Relaxed structures from a DFT study of Zn(dmap) adsorbed on Cu(111)

They can include metastable forms and reference structures, such as a clean host or a free molecule. Learned potentials proposed many of the starting structures, and made any amorphous part.

A slab (C5Cu64H12NOZn), relaxed in rev-vdW-DF2 with the first 32 atoms held:
84
Lattice="10.2041 0 0 -5.102 8.837 0 0 0 25" pbc="T T F"
Cu 1.276 0.736 6
Cu 3.826 0.736 6
Cu 6.378 0.736 6
Cu 8.929 0.736 6
Cu 0 2.946 6
Cu 2.551 2.946 6
Cu 5.102 2.946 6
Cu 7.653 2.946 6
Cu -1.276 5.155 6
Cu 1.275 5.155 6
Cu 3.826 5.155 6
Cu 6.378 5.155 6
Cu -2.551 7.364 6
Cu 0 7.364 6
Cu 2.551 7.364 6
Cu 5.102 7.364 6
Cu 0 0 8.083
Cu 2.551 0 8.083
Cu 5.102 0 8.083
Cu 7.653 0 8.083
Cu -1.276 2.209 8.083
Cu 1.275 2.209 8.083
Cu 3.826 2.209 8.083
Cu 6.378 2.209 8.083
Cu -2.551 4.418 8.083
Cu 0 4.418 8.083
Cu 2.551 4.418 8.083
Cu 5.102 4.418 8.083
Cu -3.827 6.628 8.083
Cu -1.276 6.628 8.083
Cu 1.276 6.628 8.083
Cu 3.826 6.628 8.083
Cu 2.521 1.478 10.126
Cu 1.234 3.713 10.123
Cu 3.811 3.698 10.15
Cu 2.506 5.917 10.121
Cu 5.079 5.915 10.136
Cu -3.854 8.114 10.145
Cu -1.298 8.109 10.146
Cu -0.031 1.492 10.15
Cu 5.068 1.517 10.198
Cu 7.622 1.492 10.155
Cu -1.31 3.7 10.154
Cu 6.322 3.69 10.203
Cu -2.574 5.904 10.151
Cu -0.013 5.899 10.178
Cu 1.245 8.12 10.158
Cu 3.794 8.116 10.157
Cu 2.469 2.92 12.105
Cu 3.796 5.258 12.124
Cu 1.233 0.745 12.208
Cu 3.777 0.726 12.196
Cu 6.35 0.748 12.217
Cu 8.896 0.761 12.227
Cu -0.039 2.967 12.221
Cu 7.631 2.964 12.221
Cu -1.298 5.171 12.227
Cu 6.355 5.199 12.206
Cu -2.581 7.38 12.222
Cu -0.027 7.376 12.229
Cu 2.512 7.397 12.238
Cu 5.076 7.406 12.218
Cu 1.273 5.161 12.302
Cu 5.058 2.962 12.405
Zn 2.821 4.28 14.116
O 4.565 3.312 14.378
H 3.916 1.434 14.997
H 6.388 1.461 15.057
H 1.726 1.646 15.15
C 4.445 2.331 15.392
H 0.413 2.812 15.406
C 1.332 2.4 15.845
C 5.815 1.895 15.891
N 2.318 3.484 16.034
H 6.375 2.762 16.276
C 3.617 2.952 16.525
H 0.836 4.901 16.523
H 5.732 1.133 16.683
H 1.099 1.92 16.814
H 4.191 3.802 16.931
C 1.772 4.507 16.943
H 2.49 5.332 17.044
H 3.438 2.225 17.341
H 1.567 4.08 17.942

A slab (C5Cu64H12NOZn), relaxed in rev-vdW-DF2 with the first 32 atoms held:
84
Lattice="10.2041 0 0 -5.102 8.837 0 0 0 25" pbc="T T F"
Cu 1.276 0.736 6
Cu 3.826 0.736 6
Cu 6.378 0.736 6
Cu 8.929 0.736 6
Cu 0 2.946 6
Cu 2.551 2.946 6
Cu 5.102 2.946 6
Cu 7.653 2.946 6
Cu -1.276 5.155 6
Cu 1.275 5.155 6
Cu 3.826 5.155 6
Cu 6.378 5.155 6
Cu -2.551 7.364 6
Cu 0 7.364 6
Cu 2.551 7.364 6
Cu 5.102 7.364 6
Cu 0 0 8.083
Cu 2.551 0 8.083
Cu 5.102 0 8.083
Cu 7.653 0 8.083
Cu -1.276 2.209 8.083
Cu 1.275 2.209 8.083
Cu 3.826 2.209 8.083
Cu 6.378 2.209 8.083
Cu -2.551 4.418 8.083
Cu 0 4.418 8.083
Cu 2.551 4.418 8.083
Cu 5.102 4.418 8.083
Cu -3.827 6.628 8.083
Cu -1.276 6.628 8.083
Cu 1.276 6.628 8.083
Cu 3.826 6.628 8.083
Cu -0.015 1.489 10.149
Cu 7.612 1.504 10.123
Cu -1.321 3.708 10.121
Cu 1.253 3.706 10.136
Cu 2.524 5.905 10.145
Cu 5.08 5.901 10.147
Cu 3.798 8.106 10.126
Cu 2.498 1.481 10.202
Cu 5.069 1.491 10.154
Cu 3.805 3.696 10.151
Cu 6.365 3.691 10.179
Cu -2.581 5.911 10.158
Cu -0.033 5.908 10.157
Cu -3.86 8.145 10.198
Cu -1.306 8.12 10.155
Cu 1.245 8.12 10.151
Cu 8.849 0.71 12.104
Cu -0.031 3.049 12.124
Cu 3.807 0.755 12.22
Cu 6.34 0.758 12.222
Cu 2.531 2.991 12.205
Cu 5.081 2.963 12.227
Cu -1.314 5.188 12.238
Cu 1.25 5.197 12.218
Cu 3.798 5.172 12.222
Cu 6.351 5.168 12.229
Cu -2.577 7.377 12.217
Cu -0.032 7.389 12.227
Cu 2.51 7.373 12.208
Cu 5.055 7.355 12.198
Cu 7.652 2.951 12.305
Cu 1.236 0.755 12.4
Zn -1.006 2.061 14.116
O 0.764 1.14 14.369
H 5.337 8.084 15.052
H 3.148 8.212 15.142
H -2.401 8.265 15.092
C 0.709 0.187 15.415
H 6.869 0.458 15.402
C 7.812 0.102 15.84
C -2.995 8.69 15.917
N 8.73 1.243 16.034
H 2.613 0.766 16.268
C -0.149 0.791 16.534
H 7.163 2.57 16.51
H -3.025 7.952 16.735
H 2.506 8.442 16.807
H 0.378 1.68 16.919
C 8.117 2.232 16.937
H -1.42 3.098 17.044
H 9.915 0.075 17.367
H 7.929 1.794 17.935

A slab (C5Cu64H12NOZn), relaxed in rev-vdW-DF2 with the first 32 atoms held:
84
Lattice="10.2041 0 0 -5.102 8.837 0 0 0 25" pbc="T T F"
Cu 1.276 0.736 6
Cu 3.826 0.736 6
Cu 6.378 0.736 6
Cu 8.929 0.736 6
Cu 0 2.946 6
Cu 2.551 2.946 6
Cu 5.102 2.946 6
Cu 7.653 2.946 6
Cu -1.276 5.155 6
Cu 1.275 5.155 6
Cu 3.826 5.155 6
Cu 6.378 5.155 6
Cu -2.551 7.364 6
Cu 0 7.364 6
Cu 2.551 7.364 6
Cu 5.102 7.364 6
Cu 0 0 8.083
Cu 2.551 0 8.083
Cu 5.102 0 8.083
Cu 7.653 0 8.083
Cu -1.276 2.209 8.083
Cu 1.275 2.209 8.083
Cu 3.826 2.209 8.083
Cu 6.378 2.209 8.083
Cu -2.551 4.418 8.083
Cu 0 4.418 8.083
Cu 2.551 4.418 8.083
Cu 5.102 4.418 8.083
Cu -3.827 6.628 8.083
Cu -1.276 6.628 8.083
Cu 1.276 6.628 8.083
Cu 3.826 6.628 8.083
Cu 1.247 3.679 10.123
Cu 3.792 3.683 10.122
Cu -2.579 5.915 10.148
Cu -0.038 5.912 10.135
Cu 5.082 5.918 10.125
Cu -3.854 8.128 10.142
Cu -0.031 1.489 10.16
Cu 2.518 1.507 10.18
Cu 5.072 1.484 10.155
Cu 7.622 1.485 10.158
Cu -1.303 3.696 10.162
Cu 6.345 3.698 10.155
Cu 2.516 5.923 10.15
Cu -1.307 8.127 10.151
Cu 1.266 8.101 10.202
Cu 3.776 8.105 10.196
Cu 1.172 5.136 12.124
Cu 3.853 5.156 12.103
Cu 1.244 0.763 12.228
Cu 3.786 0.768 12.226
Cu 6.338 0.766 12.223
Cu 8.897 0.764 12.22
Cu -0.044 2.954 12.242
Cu 5.066 2.96 12.226
Cu 7.613 2.963 12.225
Cu -1.332 5.174 12.221
Cu 6.355 5.178 12.208
Cu -2.587 7.392 12.225
Cu -0.062 7.383 12.205
Cu 5.101 7.391 12.2
Cu 2.509 2.993 12.303
Cu 2.529 7.376 12.405
Zn 2.51 4.761 14.116
O 2.469 6.755 14.376
H 4.414 7.147 15.011
H 8.246 0.427 15.076
H 5.335 5.146 15.153
H 4.992 3.422 15.402
C 3.369 7.145 15.399
C 4.882 4.422 15.844
C 3.046 8.544 15.904
N 3.448 4.723 16.033
H 2.009 8.585 16.273
H 2.976 2.727 16.515
C 3.248 6.111 16.528
H 8.834 0.013 16.711
H 5.413 4.46 16.814
C 2.842 3.731 16.938
H 2.224 6.174 16.931
H 1.768 3.932 17.041
H 3.964 6.322 17.347
H 3.314 3.767 17.938

A slab (C5Cu64H12NOZn), relaxed in rev-vdW-DF2 with the first 32 atoms held:
84
Lattice="10.2041 0 0 -5.102 8.837 0 0 0 25" pbc="T T F"
Cu 1.276 0.736 6
Cu 3.826 0.736 6
Cu 6.378 0.736 6
Cu 8.929 0.736 6
Cu 0 2.946 6
Cu 2.551 2.946 6
Cu 5.102 2.946 6
Cu 7.653 2.946 6
Cu -1.276 5.155 6
Cu 1.275 5.155 6
Cu 3.826 5.155 6
Cu 6.378 5.155 6
Cu -2.551 7.364 6
Cu 0 7.364 6
Cu 2.551 7.364 6
Cu 5.102 7.364 6
Cu 0 0 8.083
Cu 2.551 0 8.083
Cu 5.102 0 8.083
Cu 7.653 0 8.083
Cu -1.276 2.209 8.083
Cu 1.275 2.209 8.083
Cu 3.826 2.209 8.083
Cu 6.378 2.209 8.083
Cu -2.551 4.418 8.083
Cu 0 4.418 8.083
Cu 2.551 4.418 8.083
Cu 5.102 4.418 8.083
Cu -3.827 6.628 8.083
Cu -1.276 6.628 8.083
Cu 1.276 6.628 8.083
Cu 3.826 6.628 8.083
Cu -1.305 3.68 10.122
Cu 1.24 3.685 10.121
Cu -2.59 5.914 10.135
Cu 2.532 5.919 10.123
Cu 5.073 5.918 10.148
Cu 3.796 8.129 10.144
Cu -0.033 1.51 10.178
Cu 2.52 1.485 10.154
Cu 5.069 1.487 10.156
Cu 7.621 1.489 10.158
Cu 3.793 3.701 10.154
Cu 6.349 3.698 10.161
Cu -0.036 5.926 10.152
Cu -3.859 8.129 10.152
Cu -1.287 8.103 10.203
Cu 1.222 8.105 10.196
Cu -1.38 5.138 12.122
Cu 1.305 5.165 12.1
Cu 1.233 0.773 12.226
Cu 3.785 0.769 12.219
Cu 6.343 0.765 12.212
Cu 8.897 0.767 12.225
Cu 2.516 2.964 12.223
Cu 5.061 2.966 12.223
Cu 7.608 2.956 12.238
Cu 3.804 5.18 12.211
Cu 6.32 5.176 12.219
Cu -2.615 7.386 12.207
Cu 2.544 7.391 12.202
Cu 5.063 7.396 12.226
Cu -0.042 3.001 12.305
Cu -0.023 7.379 12.428
Zn -0.03 4.802 14.105
O -0.254 6.774 14.427
H 1.672 8.707 14.816
H 2.854 4.159 15.083
H 5.158 0.474 15.261
H 2.287 6.36 15.28
C 0.339 7.202 15.638
C 0.864 8.63 15.564
H 1.868 2.873 15.823
C 2.207 3.913 15.937
N 1.04 4.814 15.947
C 1.472 6.235 16.015
H -0.441 7.172 16.432
H 6.358 0.123 16.54
H -0.185 3.415 16.937
H 2.784 4.011 16.876
C 0.129 4.462 17.049
H -0.763 5.101 17.023
H 1.871 6.456 17.025
H 0.631 4.585 18.028

A slab (C5Cu64H12NOZn), relaxed in rev-vdW-DF2 with the first 32 atoms held:
84
Lattice="10.2041 0 0 -5.102 8.837 0 0 0 25" pbc="T T F"
Cu 1.276 0.736 6
Cu 3.826 0.736 6
Cu 6.378 0.736 6
Cu 8.929 0.736 6
Cu 0 2.946 6
Cu 2.551 2.946 6
Cu 5.102 2.946 6
Cu 7.653 2.946 6
Cu -1.276 5.155 6
Cu 1.275 5.155 6
Cu 3.826 5.155 6
Cu 6.378 5.155 6
Cu -2.551 7.364 6
Cu 0 7.364 6
Cu 2.551 7.364 6
Cu 5.102 7.364 6
Cu 0 0 8.083
Cu 2.551 0 8.083
Cu 5.102 0 8.083
Cu 7.653 0 8.083
Cu -1.276 2.209 8.083
Cu 1.275 2.209 8.083
Cu 3.826 2.209 8.083
Cu 6.378 2.209 8.083
Cu -2.551 4.418 8.083
Cu 0 4.418 8.083
Cu 2.551 4.418 8.083
Cu 5.102 4.418 8.083
Cu -3.827 6.628 8.083
Cu -1.276 6.628 8.083
Cu 1.276 6.628 8.083
Cu 3.826 6.628 8.083
Cu 2.519 1.471 10.121
Cu 5.074 1.49 10.147
Cu 1.242 3.7 10.108
Cu 6.357 3.702 10.149
Cu -0.044 5.918 10.124
Cu -1.311 8.115 10.148
Cu -0.028 1.51 10.176
Cu 7.627 1.494 10.156
Cu -1.288 3.7 10.175
Cu 3.805 3.725 10.165
Cu -2.585 5.907 10.156
Cu 2.536 5.902 10.181
Cu 5.048 5.901 10.2
Cu -3.864 8.116 10.153
Cu 1.246 8.119 10.152
Cu 3.797 8.123 10.153
Cu 2.524 2.91 12.1
Cu 1.168 5.206 12.127
Cu 3.8 0.749 12.204
Cu 1.242 0.751 12.23
Cu 6.348 0.76 12.229
Cu 8.9 0.772 12.228
Cu 5.095 2.947 12.193
Cu 7.635 2.966 12.228
Cu -1.325 5.186 12.248
Cu 6.355 5.171 12.215
Cu -2.591 7.388 12.22
Cu -0.043 7.398 12.212
Cu 2.512 7.412 12.208
Cu 5.068 7.403 12.219
Cu -0.009 2.985 12.322
Cu 3.797 5.172 12.395
Zn 1.554 3.885 14.127
O 3.235 4.967 14.363
H 4.632 3.579 15.04
H 3.444 1.742 15.12
H 5.682 5.816 15.077
H 1.828 1.062 15.4
C 4.045 4.453 15.406
C 2.605 1.71 15.829
C 5.023 5.508 15.904
N 2.058 3.067 16.036
H 4.475 6.398 16.254
H 0.141 2.345 16.53
C 3.104 4 16.53
H 5.652 5.122 16.721
H 2.954 1.286 16.789
H 2.591 4.895 16.919
C 0.906 3.01 16.952
H 0.477 4.014 17.07
H 3.665 3.527 17.36
H 1.209 2.627 17.945
